Relaxed structures from a DFT study of these cases:
- MoCl5 adsorbed on a full inhibitor layer of methanethiol (bound by MeSH + OH* → CH3S* + H2O; 4.5 per nm²) on amorphous Al2O3 with 7.2 OH per nm²
- the reaction [CH3S]* + MoCl5 → Cl* + [CH3S]MoCl4 at a full inhibitor layer of methanethiol (bound by MeSH + OH* → CH3S* + H2O; 4.5 per nm²) on amorphous Al2O3 with 7.2 OH per nm²
- the reaction MoCl5 → MoCl4* + Cl* at a full inhibitor layer of methanethiol (bound by MeSH + OH* → CH3S* + H2O; 4.5 per nm²) on amorphous Al2O3 with 7.2 OH per nm²
- the reaction O-H* + MoCl5 → O-MoCl4* + HCl at a full inhibitor layer of methanethiol (bound by MeSH + OH* → CH3S* + H2O; 4.5 per nm²) on amorphous Al2O3 with 7.2 OH per nm²
- MoCl5 adsorbed on a full inhibitor layer of methanethiol (bound by MeSH + OH* → CH3S* + H2O; 4.5 per nm²), less one molecule per cell, on amorphous Al2O3 with 7.2 OH per nm²
- the reaction [CH3S]* + MoCl5 → Cl* + [CH3S]MoCl4 at a full inhibitor layer of methanethiol (bound by MeSH + OH* → CH3S* + H2O; 4.5 per nm²), less one molecule per cell, on amorphous Al2O3 with 7.2 OH per nm²
- the reaction O-H* + MoCl5 → O-MoCl4* + HCl at a full inhibitor layer of methanethiol (bound by MeSH + OH* → CH3S* + H2O; 4.5 per nm²), less one molecule per cell, on amorphous Al2O3 with 7.2 OH per nm²

They can include metastable forms and reference structures, such as a clean host or a free molecule. Learned potentials proposed many of the starting structures, and made any amorphous part.

A slab (Al36C5Cl5H24MoO56S5, net moment 1 μB), relaxed in r2SCAN+rVV10 with the first 52 atoms held:
132
Lattice="10.3634 0 0 -0.0736 10.699 0 0 0 27.5" pbc="T T F"
H 0.559 4.656 6
H 9.607 0.713 6.199
H 5.632 10.403 6.731
O 0.467 5.129 6.829
O 9.748 10.666 6.761
H 9.216 6.821 7.071
O 5.081 10.394 7.52
H 5.85 3.325 7.611
H 1.074 0.032 7.696
O 8.667 6.339 7.703
O 9.895 2.857 7.856
O 7.309 9.059 7.923
O 7.394 1.112 8.008
O 5.21 2.731 8.013
O 2.407 3.369 8.13
Al 9.449 4.684 8.081
Al 1.776 5.05 8.104
O 2.843 6.349 8.106
Al 8.641 10.293 8.097
O 1.708 0.529 8.281
Al 1.059 2.227 8.485
Al 5.694 1.061 8.626
O 7.882 4.029 8.639
O 9.609 8.793 8.656
Al 8.473 2.212 8.85
Al 5.698 9.097 8.78
Al 8.071 7.672 8.858
O 3.776 9.044 9.201
Al 3.864 3.176 9.336
O 0.419 4.942 9.326
O 9.387 0.712 9.424
Al 3.141 7.388 9.432
O 4.031 1.361 9.509
O 6.329 7.542 9.528
Al 2.936 10.63 9.5
O 5.972 10.427 9.972
Al 6.879 4.149 10.114
O 0.801 2.328 10.245
O 5.134 4.168 10.174
Al 10.305 8.272 10.16
O 1.593 7.613 10.329
O 9.011 7.104 10.36
O 7.605 2.534 10.503
O 2.728 4.054 10.619
Al 0.226 0.58 10.739
O 4.096 6.629 10.674
Al 0.954 4.024 10.781
O 1.936 10.629 10.955
O 7.274 5.504 11.122
Al 5.875 6.843 11.183
O 9.971 9.604 11.252
Al 4.009 4.947 11.604
Al 5.868 10.13 11.644
Al 8.898 5.896 11.686
O 10.033 4.479 11.914
Al 8.039 1.865 12.087
Al 1.969 7.254 12.057
O 6.401 8.488 12.159
O 9.726 1.272 12.284
O 6.806 0.688 12.511
O 2.464 5.659 12.546
O 5.248 5.97 12.643
O 4.409 10.523 12.622
O 4.57 3.586 12.715
O 0.298 7.421 12.679
Al 2.552 10.397 12.686
Al 10.064 9.079 12.897
O 2.758 8.54 13.006
O 7.736 3.192 13.209
O 2.332 1.366 13.356
O 8.584 5.862 13.428
O 0.838 10.177 13.601
Al 3.542 2.57 13.739
Al 0.374 1.172 13.809
Al 6.068 3.468 13.755
Al 9.47 4.26 13.794
Al 7.036 8.533 13.888
O 8.795 8.509 13.939
Al 5.571 0.4 13.994
O 0.312 2.891 14.326
Al 2.172 5.349 14.274
O 5.135 2.025 14.436
Al 5.188 6.202 14.359
Al 9.72 6.893 14.413
H 1.357 3.265 14.486
O 0.454 5.466 14.525
O 2.573 3.712 14.593
O 6.865 10.157 14.662
Al 2.941 8.206 14.765
O 3.458 6.491 14.879
O 6.051 7.563 14.873
O 6.102 4.777 14.995
O 9.492 1.004 15.334
O 8.743 3.918 15.499
S 4.121 9.873 15.714
S 0.944 8.219 15.846
Al 8.1 0.049 15.86
H 2.09 0.403 15.943
O 8.612 6.582 15.885
Al 7.586 5.118 15.983
Al 9.808 2.654 16.165
H 8.464 7.406 16.415
C 2.996 0.284 16.528
H 3.489 1.246 16.656
Cl 6.607 1.404 16.85
H 1.132 6.032 16.93
S 1.36 3.162 17.214
C 1.304 7.068 17.223
H 6.197 8.277 17.261
S 8.427 9.196 17.408
H 2.335 7.202 17.547
H 2.667 10.57 17.501
O 8.936 2.467 17.851
H 0.648 7.346 18.043
C 6.742 8.829 18.025
S 7.167 5.003 18.23
H 6.22 9.748 18.276
H 9.584 5.281 18.394
H 8.723 6.839 18.43
C 8.713 5.812 18.778
H 6.857 8.23 18.927
H 10.033 9.686 18.902
Mo 7.61 2.546 19
C 1.178 2.786 18.991
H 0.736 1.808 19.157
Cl 5.317 2.64 19.402
H 2.186 2.792 19.403
H 0.584 3.546 19.494
Cl 0.768 9.722 19.615
H 8.712 5.792 19.864
Cl 7.798 0.512 20.056
Cl 8.373 3.499 20.924

A slab (Al36C5Cl4H23MoO56S5, net moment 1 μB), relaxed in r2SCAN+rVV10 with the first 52 atoms held:
130
Lattice="10.3634 0 0 -0.0736 10.699 0 0 0 27.5" pbc="T T F"
H 0.559 4.656 6
H 9.607 0.713 6.199
H 5.632 10.403 6.731
O 0.467 5.129 6.829
O 9.748 10.666 6.761
H 9.216 6.821 7.071
O 5.081 10.394 7.52
H 5.85 3.325 7.611
H 1.074 0.032 7.696
O 8.667 6.339 7.703
O 9.895 2.857 7.856
O 7.309 9.059 7.923
O 7.394 1.112 8.008
O 5.21 2.731 8.013
O 2.407 3.369 8.13
Al 9.449 4.684 8.081
Al 1.776 5.05 8.104
O 2.843 6.349 8.106
Al 8.641 10.293 8.097
O 1.708 0.529 8.281
Al 1.059 2.227 8.485
Al 5.694 1.061 8.626
O 7.882 4.029 8.639
O 9.609 8.793 8.656
Al 8.473 2.212 8.85
Al 5.698 9.097 8.78
Al 8.071 7.672 8.858
O 3.776 9.044 9.201
Al 3.864 3.176 9.336
O 0.419 4.942 9.326
O 9.387 0.712 9.424
Al 3.141 7.388 9.432
O 4.031 1.361 9.509
O 6.329 7.542 9.528
Al 2.936 10.63 9.5
O 5.972 10.427 9.972
Al 6.879 4.149 10.114
O 0.801 2.328 10.245
O 5.134 4.168 10.174
Al 10.305 8.272 10.16
O 1.593 7.613 10.329
O 9.011 7.104 10.36
O 7.605 2.534 10.503
O 2.728 4.054 10.619
Al 0.226 0.58 10.739
O 4.096 6.629 10.674
Al 0.954 4.024 10.781
O 1.936 10.629 10.955
O 7.274 5.504 11.122
Al 5.875 6.843 11.183
O 9.971 9.604 11.252
Al 4.009 4.947 11.604
Al 5.867 10.131 11.643
Al 8.897 5.897 11.685
O 10.033 4.481 11.915
Al 8.04 1.867 12.087
Al 1.97 7.254 12.057
O 6.399 8.488 12.157
O 9.726 1.272 12.283
O 6.806 0.69 12.51
O 2.463 5.658 12.546
O 5.248 5.968 12.643
O 4.411 10.524 12.625
O 4.566 3.587 12.72
O 0.3 7.42 12.681
Al 2.552 10.398 12.687
Al 10.063 9.077 12.896
O 2.761 8.539 13.006
O 7.736 3.193 13.209
O 2.332 1.364 13.364
O 8.584 5.863 13.428
O 0.838 10.175 13.598
Al 3.539 2.573 13.747
Al 0.373 1.169 13.809
Al 6.067 3.469 13.756
Al 9.467 4.261 13.792
Al 7.034 8.533 13.887
O 8.792 8.506 13.934
Al 5.579 0.406 13.99
O 0.305 2.891 14.321
Al 2.17 5.348 14.274
O 5.135 2.026 14.439
Al 5.187 6.199 14.358
Al 9.715 6.893 14.415
H 1.346 3.262 14.491
O 0.454 5.467 14.534
O 2.57 3.713 14.605
O 6.865 10.157 14.66
Al 2.948 8.203 14.763
O 3.457 6.487 14.882
O 6.042 7.565 14.867
O 6.105 4.778 14.995
O 9.483 0.997 15.324
O 8.745 3.922 15.5
S 4.129 9.864 15.716
S 0.942 8.234 15.833
Al 8.105 0.022 15.871
O 8.61 6.589 15.89
H 2.052 0.292 16.027
Al 7.588 5.123 15.986
Al 9.794 2.64 16.15
H 8.468 7.423 16.416
C 3.009 0.27 16.54
H 3.447 1.266 16.565
Cl 6.599 1.387 16.858
H 1.069 6.084 16.993
S 1.343 3.083 17.237
C 1.272 7.124 17.249
H 6.222 8.265 17.242
S 8.458 9.201 17.427
H 2.307 7.232 17.566
H 2.79 10.617 17.56
O 8.922 2.466 17.834
C 6.761 8.817 18.01
H 0.614 7.446 18.054
S 7.144 4.992 18.226
H 6.231 9.73 18.261
H 8.68 6.844 18.425
H 9.551 5.289 18.482
C 8.662 5.829 18.808
H 0.739 1.346 18.854
C 1.19 2.336 18.898
H 6.868 8.216 18.912
Mo 7.608 2.534 18.994
H 2.205 2.252 19.288
Cl 5.317 2.617 19.428
H 0.604 2.967 19.561
H 8.615 5.845 19.892
Cl 7.829 0.505 20.046
Cl 8.397 3.496 20.909

A slab (Al36C5H24O56S5), relaxed in r2SCAN+rVV10 with the first 52 atoms held:
126
Lattice="10.3634 0 0 -0.0736 10.699 0 0 0 27.5" pbc="T T F"
H 0.559 4.656 6
H 9.607 0.713 6.199
H 5.632 10.403 6.731
O 0.467 5.129 6.829
O 9.748 10.666 6.761
H 9.216 6.821 7.071
O 5.081 10.394 7.52
H 5.85 3.325 7.611
H 1.074 0.032 7.696
O 8.667 6.339 7.703
O 9.895 2.857 7.856
O 7.309 9.059 7.923
O 7.394 1.112 8.008
O 5.21 2.731 8.013
O 2.407 3.369 8.13
Al 9.449 4.684 8.081
Al 1.776 5.05 8.104
O 2.843 6.349 8.106
Al 8.641 10.293 8.097
O 1.708 0.529 8.281
Al 1.059 2.227 8.485
Al 5.694 1.061 8.626
O 7.882 4.029 8.639
O 9.609 8.793 8.656
Al 8.473 2.212 8.85
Al 5.698 9.097 8.78
Al 8.071 7.672 8.858
O 3.776 9.044 9.201
Al 3.864 3.176 9.336
O 0.419 4.942 9.326
O 9.387 0.712 9.424
Al 3.141 7.388 9.432
O 4.031 1.361 9.509
O 6.329 7.542 9.528
Al 2.936 10.63 9.5
O 5.972 10.427 9.972
Al 6.879 4.149 10.114
O 0.801 2.328 10.245
O 5.134 4.168 10.174
Al 10.305 8.272 10.16
O 1.593 7.613 10.329
O 9.011 7.104 10.36
O 7.605 2.534 10.503
O 2.728 4.054 10.619
Al 0.226 0.58 10.739
O 4.096 6.629 10.674
Al 0.954 4.024 10.781
O 1.936 10.629 10.955
O 7.274 5.504 11.122
Al 5.875 6.843 11.183
O 9.971 9.604 11.252
Al 4.009 4.947 11.604
Al 5.881 10.135 11.649
Al 8.894 5.909 11.681
O 10.034 4.495 11.918
Al 8.055 1.866 12.083
Al 1.973 7.248 12.067
O 9.752 1.289 12.249
O 6.404 8.496 12.169
O 6.846 0.665 12.541
O 2.458 5.641 12.564
O 5.243 5.969 12.638
O 4.432 10.55 12.636
O 4.538 3.584 12.747
O 0.306 7.435 12.699
Al 2.579 10.399 12.68
Al 10.067 9.089 12.901
O 2.803 8.524 13
O 7.718 3.198 13.178
O 2.348 1.391 13.367
O 8.581 5.91 13.417
O 0.907 10.155 13.541
Al 0.434 1.156 13.745
Al 3.534 2.603 13.828
Al 6.065 3.498 13.75
Al 9.468 4.314 13.783
Al 7.013 8.562 13.912
Al 5.595 0.444 14.001
O 8.782 8.555 13.961
O 0.261 2.877 14.336
Al 2.167 5.326 14.298
Al 5.161 6.223 14.353
Al 9.698 6.914 14.441
O 5.169 2.055 14.509
O 0.444 5.476 14.536
H 1.216 3.242 14.598
O 2.577 3.714 14.747
Al 2.932 8.214 14.765
O 6.806 10.171 14.761
O 3.432 6.5 14.894
O 5.987 7.607 14.868
O 6.07 4.808 14.966
O 9.556 0.815 15.064
O 8.677 3.971 15.416
S 4.009 9.969 15.716
Al 8.125 10.682 15.828
Al 9.409 2.453 15.94
O 8.587 6.593 15.916
S 0.916 8.219 15.854
H 1.843 0.238 15.983
Al 7.525 5.139 16.012
H 3.154 1.383 16.398
C 2.809 0.352 16.465
O 7.838 1.605 16.55
H 8.439 7.39 16.485
H 1.044 6.023 16.92
H 7.234 1.994 17.19
C 1.189 7.054 17.239
H 6.053 8.896 17.312
H 2.705 0.087 17.515
S 8.463 9.23 17.492
S 0.47 2.706 17.627
H 2.192 7.193 17.64
H 0.452 7.304 18
S 6.846 4.786 18.085
C 6.746 9.101 18.125
H 9.248 4.917 18.563
H 6.46 10.013 18.648
H 6.725 8.267 18.825
H 9.661 0.942 18.851
C 9.887 1.993 19.024
C 8.342 5.355 18.984
H 8.413 6.442 18.951
H 8.961 2.544 19.19
H 0.148 2.082 19.911
H 8.241 5.039 20.021

A slab (Al36C5Cl5H24MoO56S5, net moment 1 μB), relaxed in r2SCAN+rVV10 with the first 52 atoms held:
132
Lattice="10.3634 0 0 -0.0736 10.699 0 0 0 27.5" pbc="T T F"
H 0.559 4.656 6
H 9.607 0.713 6.199
H 5.632 10.403 6.731
O 0.467 5.129 6.829
O 9.748 10.666 6.761
H 9.216 6.821 7.071
O 5.081 10.394 7.52
H 5.85 3.325 7.611
H 1.074 0.032 7.696
O 8.667 6.339 7.703
O 9.895 2.857 7.856
O 7.309 9.059 7.923
O 7.394 1.112 8.008
O 5.21 2.731 8.013
O 2.407 3.369 8.13
Al 9.449 4.684 8.081
Al 1.776 5.05 8.104
O 2.843 6.349 8.106
Al 8.641 10.293 8.097
O 1.708 0.529 8.281
Al 1.059 2.227 8.485
Al 5.694 1.061 8.626
O 7.882 4.029 8.639
O 9.609 8.793 8.656
Al 8.473 2.212 8.85
Al 5.698 9.097 8.78
Al 8.071 7.672 8.858
O 3.776 9.044 9.201
Al 3.864 3.176 9.336
O 0.419 4.942 9.326
O 9.387 0.712 9.424
Al 3.141 7.388 9.432
O 4.031 1.361 9.509
O 6.329 7.542 9.528
Al 2.936 10.63 9.5
O 5.972 10.427 9.972
Al 6.879 4.149 10.114
O 0.801 2.328 10.245
O 5.134 4.168 10.174
Al 10.305 8.272 10.16
O 1.593 7.613 10.329
O 9.011 7.104 10.36
O 7.605 2.534 10.503
O 2.728 4.054 10.619
Al 0.226 0.58 10.739
O 4.096 6.629 10.674
Al 0.954 4.024 10.781
O 1.936 10.629 10.955
O 7.274 5.504 11.122
Al 5.875 6.843 11.183
O 9.971 9.604 11.252
Al 4.009 4.947 11.604
Al 5.886 10.139 11.646
Al 8.895 5.913 11.682
O 10.027 4.498 11.919
Al 8.064 1.866 12.078
Al 1.973 7.246 12.068
O 6.427 8.498 12.142
O 9.756 1.287 12.252
O 6.846 0.676 12.532
O 2.447 5.636 12.562
O 5.244 5.962 12.637
O 4.437 10.545 12.637
O 0.305 7.43 12.7
Al 2.584 10.396 12.675
O 4.542 3.586 12.754
Al 10.074 9.083 12.902
O 2.816 8.522 12.992
O 7.739 3.199 13.185
O 2.351 1.391 13.367
O 8.573 5.928 13.42
O 0.915 10.154 13.526
Al 0.453 1.158 13.74
Al 3.534 2.606 13.834
Al 6.075 3.493 13.752
Al 9.421 4.315 13.79
Al 7.016 8.556 13.881
Al 5.6 0.435 14.001
O 8.792 8.561 13.987
O 0.221 2.883 14.331
Al 2.15 5.323 14.297
Al 5.161 6.204 14.358
O 5.176 2.048 14.496
Al 9.692 6.907 14.465
H 1.173 3.249 14.602
O 0.424 5.468 14.559
O 2.552 3.707 14.737
O 6.829 10.162 14.727
O 5.935 7.641 14.801
Al 2.983 8.209 14.752
O 3.429 6.483 14.884
O 6.1 4.798 14.968
O 9.618 0.792 15.088
O 8.628 3.979 15.447
S 4.044 9.962 15.738
S 0.95 8.238 15.827
Al 8.17 10.621 15.785
Al 9.355 2.434 15.911
H 1.867 0.203 15.975
O 8.572 6.582 15.956
Al 7.481 5.156 16.113
H 3.163 1.376 16.384
C 2.828 0.342 16.461
O 7.839 1.527 16.51
H 8.377 7.39 16.498
H 7.047 1.875 16.953
H 1.144 6.102 16.984
C 1.323 7.145 17.242
H 2.735 0.089 17.515
Cl 5.849 6.281 17.522
H 2.361 7.274 17.544
S 8.499 9.223 17.489
S 0.365 2.845 17.646
Cl 5.252 2.844 17.607
H 6.074 9.421 17.723
H 0.668 7.448 18.056
H 0.218 0.49 18.258
S 7.939 4.28 18.406
C 6.931 9.564 18.378
H 9.951 5.483 18.595
C 0.109 1.44 18.776
H 6.944 10.579 18.775
H 8.545 6.563 18.882
C 8.987 5.589 19.086
H 9.476 1.489 19.213
H 6.865 8.855 19.202
Mo 5.712 4.437 19.317
Cl 3.532 5.12 19.298
H 0.854 1.52 19.566
H 9.085 5.435 20.157
Cl 5.73 2.761 20.843
Cl 6.368 5.959 20.913

A slab (Al36C4ClH21O56S4), relaxed in r2SCAN+rVV10 with the first 52 atoms held:
122
Lattice="10.3634 0 0 -0.0736 10.699 0 0 0 27.5" pbc="T T F"
H 0.559 4.656 6
H 9.607 0.713 6.199
H 5.632 10.403 6.731
O 0.467 5.129 6.829
O 9.748 10.666 6.761
H 9.216 6.821 7.071
O 5.081 10.394 7.52
H 5.85 3.325 7.611
H 1.074 0.032 7.696
O 8.667 6.339 7.703
O 9.895 2.857 7.856
O 7.309 9.059 7.923
O 7.394 1.112 8.008
O 5.21 2.731 8.013
O 2.407 3.369 8.13
Al 9.449 4.684 8.081
Al 1.776 5.05 8.104
O 2.843 6.349 8.106
Al 8.641 10.293 8.097
O 1.708 0.529 8.281
Al 1.059 2.227 8.485
Al 5.694 1.061 8.626
O 7.882 4.029 8.639
O 9.609 8.793 8.656
Al 8.473 2.212 8.85
Al 5.698 9.097 8.78
Al 8.071 7.672 8.858
O 3.776 9.044 9.201
Al 3.864 3.176 9.336
O 0.419 4.942 9.326
O 9.387 0.712 9.424
Al 3.141 7.388 9.432
O 4.031 1.361 9.509
O 6.329 7.542 9.528
Al 2.936 10.63 9.5
O 5.972 10.427 9.972
Al 6.879 4.149 10.114
O 0.801 2.328 10.245
O 5.134 4.168 10.174
Al 10.305 8.272 10.16
O 1.593 7.613 10.329
O 9.011 7.104 10.36
O 7.605 2.534 10.503
O 2.728 4.054 10.619
Al 0.226 0.58 10.739
O 4.096 6.629 10.674
Al 0.954 4.024 10.781
O 1.936 10.629 10.955
O 7.274 5.504 11.122
Al 5.875 6.843 11.183
O 9.971 9.604 11.252
Al 4.009 4.947 11.604
Al 5.882 10.136 11.649
Al 8.894 5.908 11.683
O 10.033 4.497 11.916
Al 8.058 1.866 12.083
Al 1.972 7.248 12.067
O 6.408 8.496 12.166
O 9.751 1.283 12.252
O 6.844 0.67 12.537
O 2.456 5.642 12.562
O 5.241 5.971 12.636
O 4.433 10.552 12.635
O 4.546 3.583 12.742
O 0.304 7.433 12.699
Al 2.581 10.399 12.682
Al 10.068 9.088 12.901
O 2.802 8.524 13.001
O 7.727 3.197 13.184
O 2.351 1.389 13.368
O 8.58 5.904 13.42
O 0.907 10.155 13.542
Al 6.07 3.499 13.748
Al 0.437 1.155 13.75
Al 3.536 2.605 13.824
Al 9.464 4.306 13.786
Al 7.013 8.562 13.911
Al 5.598 0.445 14
O 8.782 8.555 13.958
O 0.254 2.88 14.313
Al 2.164 5.325 14.296
Al 5.158 6.224 14.349
Al 9.697 6.913 14.439
O 5.173 2.057 14.506
O 0.44 5.475 14.54
H 1.203 3.239 14.59
O 2.579 3.716 14.734
Al 2.928 8.216 14.767
O 6.814 10.174 14.753
O 3.43 6.501 14.892
O 5.98 7.611 14.866
O 6.088 4.818 14.952
O 9.576 0.809 15.092
O 8.68 3.961 15.438
S 4.013 9.971 15.714
Al 8.133 10.662 15.832
O 8.576 6.599 15.904
S 0.911 8.224 15.857
H 1.846 0.228 16.016
Al 9.416 2.444 15.966
Al 7.536 5.146 15.999
H 3.153 1.401 16.354
C 2.826 0.368 16.465
H 8.452 7.385 16.499
O 7.84 1.584 16.559
H 1.051 6.031 16.929
H 7.243 1.909 17.236
C 1.181 7.063 17.249
H 6.065 8.655 17.242
H 2.764 0.135 17.526
S 8.429 9.197 17.489
S 0.494 2.768 17.611
H 2.178 7.214 17.66
Cl 6.867 4.872 18
H 0.432 7.303 18.002
C 6.696 8.998 18.059
H 0.364 0.398 18.225
H 6.311 9.932 18.466
C 0.178 1.349 18.722
H 6.713 8.246 18.846
H 9.519 1.354 19.096
H 0.859 1.447 19.566

A slab (Al36C4Cl5H22MoO57S4, net moment 1 μB), relaxed in r2SCAN+rVV10 with the first 52 atoms held:
129
Lattice="10.3634 0 0 -0.0736 10.699 0 0 0 27.5" pbc="T T F"
H 0.559 4.656 6
H 9.607 0.713 6.199
H 5.632 10.403 6.731
O 0.467 5.129 6.829
O 9.748 10.666 6.761
H 9.216 6.821 7.071
O 5.081 10.394 7.52
H 5.85 3.325 7.611
H 1.074 0.032 7.696
O 8.667 6.339 7.703
O 9.895 2.857 7.856
O 7.309 9.059 7.923
O 7.394 1.112 8.008
O 5.21 2.731 8.013
O 2.407 3.369 8.13
Al 9.449 4.684 8.081
Al 1.776 5.05 8.104
O 2.843 6.349 8.106
Al 8.641 10.293 8.097
O 1.708 0.529 8.281
Al 1.059 2.227 8.485
Al 5.694 1.061 8.626
O 7.882 4.029 8.639
O 9.609 8.793 8.656
Al 8.473 2.212 8.85
Al 5.698 9.097 8.78
Al 8.071 7.672 8.858
O 3.776 9.044 9.201
Al 3.864 3.176 9.336
O 0.419 4.942 9.326
O 9.387 0.712 9.424
Al 3.141 7.388 9.432
O 4.031 1.361 9.509
O 6.329 7.542 9.528
Al 2.936 10.63 9.5
O 5.972 10.427 9.972
Al 6.879 4.149 10.114
O 0.801 2.328 10.245
O 5.134 4.168 10.174
Al 10.305 8.272 10.16
O 1.593 7.613 10.329
O 9.011 7.104 10.36
O 7.605 2.534 10.503
O 2.728 4.054 10.619
Al 0.226 0.58 10.739
O 4.096 6.629 10.674
Al 0.954 4.024 10.781
O 1.936 10.629 10.955
O 7.274 5.504 11.122
Al 5.875 6.843 11.183
O 9.971 9.604 11.252
Al 4.009 4.947 11.604
Al 5.908 10.095 11.649
Al 8.878 5.926 11.706
O 10.039 4.54 11.924
Al 1.995 7.236 12.045
Al 8.055 1.851 12.083
O 9.755 1.293 12.237
O 6.424 8.454 12.216
O 6.887 0.601 12.556
O 2.482 5.639 12.562
O 5.228 6.006 12.636
O 4.444 10.503 12.616
O 4.549 3.58 12.732
O 0.327 7.46 12.693
Al 2.58 10.425 12.681
Al 10.109 9.139 12.9
O 2.762 8.541 12.97
O 7.696 3.169 13.165
O 2.356 1.419 13.336
O 8.618 5.963 13.487
O 0.919 10.211 13.555
Al 0.418 1.201 13.754
Al 3.547 2.602 13.824
Al 6.061 3.429 13.753
Al 9.575 4.364 13.802
Al 7.115 8.479 13.929
Al 5.593 0.388 13.966
O 8.865 8.619 13.987
O 0.284 2.926 14.289
Al 2.251 5.318 14.311
Al 5.157 6.174 14.352
Al 9.925 6.992 14.414
O 5.16 1.984 14.45
O 0.537 5.488 14.497
H 1.206 3.257 14.619
Al 2.742 8.227 14.729
O 2.649 3.724 14.767
O 3.466 6.592 14.843
O 6.707 10.034 14.779
O 6.032 4.741 14.917
O 6.474 7.191 14.904
O 9.477 0.906 15.024
O 1.042 7.979 15.294
O 8.646 4.128 15.362
Al 7.574 5.587 15.51
S 3.809 9.918 15.73
Al 8.133 0.025 15.765
O 8.951 6.735 15.93
Al 9.205 2.547 15.95
H 1.503 10.66 16.103
H 0.904 7.917 16.248
H 2.766 1.274 16.354
O 7.641 1.642 16.395
H 8.717 7.554 16.439
C 2.551 0.219 16.513
H 6.848 1.971 16.872
S 8.58 9.36 17.434
Cl 4.977 2.604 17.504
H 2.577 0.027 17.583
S 0.306 2.874 17.572
H 6.202 8.808 17.565
S 6.941 5.471 17.834
Cl 3.676 5.561 17.798
C 6.936 9.235 18.245
H 9.01 6.49 18.448
H 0.161 0.64 18.563
H 6.616 10.219 18.586
H 8.997 4.753 18.834
C 10.303 1.655 18.884
C 8.415 5.677 18.855
Mo 5.191 4.388 19.121
H 7.052 8.579 19.105
H 9.261 1.713 19.195
H 0.579 1.915 19.726
H 8.091 5.904 19.869
Cl 6.826 3.067 20.093
Cl 3.503 3.398 20.347
Cl 5.38 6.062 20.678

A slab (Al36C4Cl5H22MoO57S4, net moment 1 μB), relaxed in r2SCAN+rVV10 with the first 52 atoms held:
129
Lattice="10.3634 0 0 -0.0736 10.699 0 0 0 27.5" pbc="T T F"
H 0.559 4.656 6
H 9.607 0.713 6.199
H 5.632 10.403 6.731
O 0.467 5.129 6.829
O 9.748 10.666 6.761
H 9.216 6.821 7.071
O 5.081 10.394 7.52
H 5.85 3.325 7.611
H 1.074 0.032 7.696
O 8.667 6.339 7.703
O 9.895 2.857 7.856
O 7.309 9.059 7.923
O 7.394 1.112 8.008
O 5.21 2.731 8.013
O 2.407 3.369 8.13
Al 9.449 4.684 8.081
Al 1.776 5.05 8.104
O 2.843 6.349 8.106
Al 8.641 10.293 8.097
O 1.708 0.529 8.281
Al 1.059 2.227 8.485
Al 5.694 1.061 8.626
O 7.882 4.029 8.639
O 9.609 8.793 8.656
Al 8.473 2.212 8.85
Al 5.698 9.097 8.78
Al 8.071 7.672 8.858
O 3.776 9.044 9.201
Al 3.864 3.176 9.336
O 0.419 4.942 9.326
O 9.387 0.712 9.424
Al 3.141 7.388 9.432
O 4.031 1.361 9.509
O 6.329 7.542 9.528
Al 2.936 10.63 9.5
O 5.972 10.427 9.972
Al 6.879 4.149 10.114
O 0.801 2.328 10.245
O 5.134 4.168 10.174
Al 10.305 8.272 10.16
O 1.593 7.613 10.329
O 9.011 7.104 10.36
O 7.605 2.534 10.503
O 2.728 4.054 10.619
Al 0.226 0.58 10.739
O 4.096 6.629 10.674
Al 0.954 4.024 10.781
O 1.936 10.629 10.955
O 7.274 5.504 11.122
Al 5.875 6.843 11.183
O 9.971 9.604 11.252
Al 4.009 4.947 11.604
Al 5.907 10.095 11.649
Al 8.877 5.927 11.707
O 10.04 4.543 11.925
Al 1.995 7.237 12.045
Al 8.052 1.849 12.083
O 9.755 1.295 12.235
O 6.421 8.454 12.219
O 6.886 0.598 12.558
O 2.482 5.64 12.56
O 5.229 6.006 12.637
O 4.442 10.504 12.616
O 4.546 3.58 12.733
O 0.328 7.461 12.695
Al 2.579 10.427 12.68
Al 10.108 9.14 12.9
O 2.761 8.544 12.968
O 7.686 3.167 13.158
O 2.356 1.42 13.335
O 8.621 5.964 13.49
O 0.917 10.213 13.555
Al 0.415 1.203 13.753
Al 3.546 2.601 13.825
Al 6.058 3.428 13.753
Al 9.591 4.367 13.798
Al 7.115 8.482 13.932
Al 5.59 0.389 13.968
O 8.865 8.62 13.988
O 0.294 2.927 14.288
Al 2.255 5.32 14.31
Al 5.158 6.174 14.354
Al 9.929 6.997 14.417
O 5.158 1.984 14.457
O 0.543 5.493 14.498
H 1.218 3.256 14.617
Al 2.742 8.23 14.727
O 2.652 3.726 14.77
O 3.467 6.596 14.835
O 6.705 10.036 14.783
O 6.034 4.74 14.919
O 6.478 7.189 14.906
O 9.466 0.913 15.017
O 8.652 4.126 15.344
O 1.043 7.984 15.294
Al 7.585 5.586 15.486
S 3.808 9.919 15.73
Al 8.129 0.032 15.768
Al 9.209 2.553 15.949
O 8.953 6.734 15.933
H 1.501 10.678 16.075
H 0.902 7.949 16.249
H 2.772 1.276 16.362
O 7.64 1.653 16.4
C 2.545 0.222 16.505
H 8.719 7.547 16.452
H 6.854 1.98 16.886
S 8.559 9.361 17.439
S 0.341 2.855 17.544
H 6.183 8.783 17.502
H 2.547 0.016 17.573
Cl 4.957 2.605 17.573
Cl 3.757 5.646 17.743
S 7.027 5.316 17.83
H 9.304 5.882 18.235
C 6.891 9.229 18.199
H 6.547 10.213 18.515
H 10.222 0.736 18.674
C 10.207 1.789 18.946
C 8.458 5.645 18.874
Mo 5.194 4.437 19.127
H 6.983 8.589 19.075
H 9.214 2.053 19.307
H 8.669 4.749 19.456
H 8.22 6.467 19.55
H 0.57 1.97 19.736
Cl 6.701 3.085 20.251
Cl 3.412 3.598 20.334
Cl 5.449 6.181 20.598
